Crystal record: KNaTiF6 (F-43m)

The formula and the starting structure were drawn at random, so another structure may well be more stable.

Method
We optimised the atoms and lattice with plane-wave PBE in VASP, keeping the symmetry. We then ran the hybrid r2SCANh (VASP) and rSCAN (GPAW) on the result. For comparison we relaxed it with the machine-learned potential PET-MAD-S 1.6.

Structure
The crystal is cubic (F-43m). Its primitive cell in fractional coordinates:
a, b, c = 5.939, 5.939, 5.939 Å; α, β, γ = 60°, 60°, 60°
F 0.5247 0.9753 0.9753
F 0.9753 0.5247 0.9753
F 0.5247 0.5247 0.9753
F 0.9753 0.5247 0.5247
F 0.5247 0.9753 0.5247
F 0.9753 0.9753 0.5247
Na 0.25 0.25 0.25
K 0.5 0.5 0.5
Ti 0.75 0.75 0.75

Stability
At 0 K, PBE finds no imaginary vibration at the zone centre, though PET-MAD-S 1.6 finds a vibration that is very soft or unstable.

Properties
Property | Method and value
Band gap (eV) | PBE gives 4.77, r2SCANh gives 6.40, rSCAN gives 5.28
Formation energy (eV/atom) | PBE gives −3.238, PET-MAD-S 1.6 gives −3.517
Volume per atom (Å³) | PBE gives 16.46, PET-MAD-S 1.6 gives 15.41
Mean static permittivity | PBE gives 6.7
Bulk modulus (GPa) | PBE gives 32, PET-MAD-S 1.6 gives 38
Mean electronic permittivity | PBE gives 2.06
Shear modulus (GPa) | PBE gives 16, PET-MAD-S 1.6 gives 19

In PBE the gap is direct; the valence edge is mainly F p; the conduction edge is mainly Ti d.

Computing times, on virtual CPUs of a shared server
Method | k-points | One run
PBE (VASP) | 6×6×6 | not given
rSCAN (GPAW) | 6×6×6 | 5.3 min on 2 CPUs
r2SCANh (VASP) | 3×3×3 | not given
PET-MAD-S 1.6 | n/a | under 1 s on 1 CPU
One run is the wall time to compute the 9-atom cell from scratch, at fixed geometry with those k-points, plus any analysis of its bands, orbitals and charges, which differs between methods.